Relaxed surfaces of TeLa2Sb3Sc2 (R-3m)

Miller indices refer to the conventional cell with roughly a = 4.4 Å, c = 43.3 Å. A slab's termination, or an adsorbate's site, needn't be the most stable one. Unless it was free, the lattice is the bulk crystal's, which may come from another functional.

A (01-18) slab (8 La, 12 Sb, 8 Sc and 4 Te atoms), relaxed in r2SCAN:
32
Lattice="4.403 0 0 0 17.5237 0 0 0 25.4283" pbc="T T F"
Te 0 13.093 7.665
Sb 0 8.281 7.847
La 2.201 10.577 7.927
Sb 0 0.343 8.069
La 2.201 15.613 8.074
Sb 0 4.27 8.208
Sc 2.201 6.258 8.38
Sc 2.201 2.308 8.525
La 0 13.286 11.033
Sc 0 0.105 11.116
La 0 8.461 11.122
Te 2.201 10.875 11.054
Sc 0 4.155 11.243
Sb 2.201 6.169 11.234
Sb 2.201 15.586 11.187
Sb 2.201 2.119 11.361
Sb 0 17.44 14.068
Sb 0 3.973 14.241
Sb 0 13.39 14.194
Sc 2.201 15.405 14.185
Sc 2.201 1.931 14.312
La 2.201 11.099 14.307
La 2.201 6.273 14.395
Te 0 8.685 14.375
Sc 0 17.251 16.903
Sc 0 13.302 17.048
Sb 2.201 15.29 17.22
Sb 2.201 1.693 17.359
La 0 3.946 17.354
La 0 8.983 17.501
Sb 2.201 11.278 17.581
Te 2.201 6.467 17.763

A (0 1 -1 11) slab (16 La, 24 Sb, 16 Sc and 8 Te atoms), relaxed in r2SCAN with the first 26 atoms held:
64
Lattice="8.8059 0 0 2.2015 19.9791 0 0 0 26.5354" pbc="T T F"
Sb 2.201 1.95 11.509
Sb 6.604 1.95 11.509
Sc 4.403 3.974 11.713
Sc 8.806 3.974 11.713
Sb 2.201 5.987 11.906
Sb 6.604 5.987 11.906
Sc 4.403 8 12.098
Sc 8.806 8 12.098
Sb 2.201 10.024 12.302
Sb 6.604 10.024 12.302
La 4.403 12.264 12.717
La 8.806 12.264 12.717
Te 2.201 14.642 13.268
Te 6.604 14.642 13.268
La 4.403 17.021 13.819
La 8.806 17.021 13.819
Sb 2.201 19.26 14.233
Sb 6.604 19.26 14.233
Sc 2.201 1.306 14.437
Sc 6.604 1.306 14.437
Sb 4.403 3.319 14.63
Sb 8.806 3.319 14.63
Sc 2.201 5.331 14.822
Sc 6.604 5.331 14.822
Sb 4.403 7.356 15.026
Sb 8.806 7.356 15.026
Te 8.804 0.375 7.748
La 2.091 2.621 8.459
La 6.715 2.623 8.459
Sb 4.403 4.725 8.564
Sb 8.806 4.831 8.669
Sb 8.808 8.637 9.101
Sb 4.401 8.662 9.103
Sc 2.241 6.697 9.166
Sc 6.566 6.696 9.167
Sc 2.192 10.621 9.54
Sc 6.615 10.616 9.541
Sb 4.398 12.673 9.465
Sb 8.81 12.678 9.464
La 2.203 14.893 10.1
La 6.603 14.876 10.11
Te 4.427 17.306 10.413
Te 8.783 17.305 10.416
La 2.201 19.653 10.942
La 6.604 19.627 11.158
La 2.202 9.658 15.377
La 6.604 9.631 15.593
Te 4.379 11.979 16.122
Te 8.829 11.98 16.119
La 2.203 14.408 16.425
La 6.603 14.391 16.435
Sc 2.191 18.669 16.994
Sc 6.614 18.663 16.995
Sb 4.408 16.612 17.071
Sb 8.802 16.607 17.071
Sb 2.203 0.644 17.432
Sb 6.602 0.669 17.434
Sc 4.364 2.608 17.369
Sc 8.844 2.609 17.368
Sb 6.604 4.475 17.866
Sb 2.202 4.58 17.971
La 4.513 6.684 18.076
La 8.695 6.682 18.076
Te 6.606 8.93 18.788
